Relaxed crystal structures

Au3Tl3P2 (R-3m), relaxed in r2SCAN+rVV10:
{"group": "R-3m", "cell": {"a": 6.087, "c": 18.412}, "sites": [["Au", "9d", 0.5, 0, 0.5], ["Tl", "3a", 0, 0, 0], ["Tl", "6c", 0, 0, 0.4124], ["P", "6c", 0, 0, 0.2546]]}

Cs3Ag3Bi2 (R-3m), relaxed in r2SCAN+rVV10:
{"group": "R-3m", "cell": {"a": 6.66, "c": 23.322}, "sites": [["Cs", "3a", 0, 0, 0], ["Cs", "6c", 0, 0, 0.4159], ["Ag", "9d", 0.5, 0, 0.5], ["Bi", "6c", 0, 0, 0.2528]]}

Cs3Ag3Bi2 (R-3m), relaxed in r2SCAN:
{"group": "R-3m", "cell": {"a": 6.775, "c": 23.573}, "sites": [["Cs", "3a", 0, 0, 0], ["Cs", "6c", 0, 0, 0.4154], ["Ag", "9d", 0.5, 0, 0.5], ["Bi", "6c", 0, 0, 0.251]]}

Rb3Au3Bi2 (R-3m), relaxed in r2SCAN+rVV10:
{"group": "R-3m", "cell": {"a": 6.427, "c": 22.165}, "sites": [["Rb", "3a", 0, 0, 0], ["Rb", "6c", 0, 0, 0.4219], ["Au", "9d", 0.5, 0, 0.5], ["Bi", "6c", 0, 0, 0.2586]]}
